Relaxed structures: P4/nmm AgLaOS(001) on Fm-3m YN(100)

4 cells of AgLaOS(001) on 5 of YN(100), with [010] along [01-3]; the film is strained by −4.7% and −4.7% in the plane and +5.3% along its normal. The learned potential PET-MAD placed the film on the substrate, for up to three pairs of terminations. DFT then relaxed up to 6 Å on each side of the interface, with the rest of the substrate held and the rest of the film rigid, and the same atoms of each slab alone.

The strained slab of P4/nmm AgLaOS(001) alone (16 Ag, 16 La, 16 O and 16 S atoms), relaxed in r2SCAN+rVV10:
64
Lattice="3.4554 6.9108 0 -6.9108 3.4554 0 0 0 32" pbc="T T F"
Ag -5.714 5.463 6.936
Ag -1.928 5.759 7.033
Ag -1.034 8.512 6.979
Ag -1.707 1.671 7.35
S 0.498 6.636 7.327
S -0.68 3.716 7.692
S -5.743 3.215 8.184
S -3.837 6.518 8.31
La 2.166 5.586 9.829
La -3.062 3.906 9.858
La -1.337 7.342 9.93
La 0.459 2.143 9.974
O -0.464 0.403 11.193
O -3.89 2.154 11.175
O -1.323 3.013 11.204
O 1.29 3.897 11.211
O -2.164 5.591 11.194
O 0.423 6.46 11.153
O -3.045 8.204 11.227
O -4.741 4.73 11.277
La -2.172 1.282 12.519
La -5.627 3.01 12.519
La -0.444 4.738 12.519
La -3.899 6.465 12.519
S 0.423 2.146 14.114
S -3.033 3.873 14.114
S 2.151 5.601 14.114
S -1.305 7.329 14.114
Ag -0.444 0.421 15.943
Ag -3.9 2.149 15.943
Ag -1.308 3.013 15.945
Ag 1.283 3.877 15.943
Ag -4.763 4.741 15.945
Ag -2.172 5.604 15.943
Ag 0.42 6.468 15.945
Ag -3.035 8.196 15.945
S -2.17 1.281 17.776
S -5.625 3.009 17.776
S -0.442 4.737 17.776
S -3.897 6.464 17.776
La 0.42 2.145 19.38
La -3.036 3.872 19.38
La 2.147 5.6 19.38
La -1.308 7.328 19.38
O -0.445 0.418 20.703
O -3.901 2.146 20.703
O -1.307 3.009 20.692
O 1.283 3.873 20.703
O -4.762 4.736 20.692
O -2.173 5.601 20.703
O 0.421 6.464 20.692
O -3.035 8.192 20.692
La -2.174 1.283 21.995
La -5.629 3.01 21.995
La -0.446 4.738 21.995
La -3.902 6.466 21.995
S 0.419 2.149 23.65
S -3.037 3.877 23.65
S 2.146 5.604 23.65
S -1.309 7.332 23.65
Ag -0.432 0.415 25.038
Ag -3.888 2.142 25.038
Ag 1.295 3.87 25.038
Ag -2.16 5.598 25.038
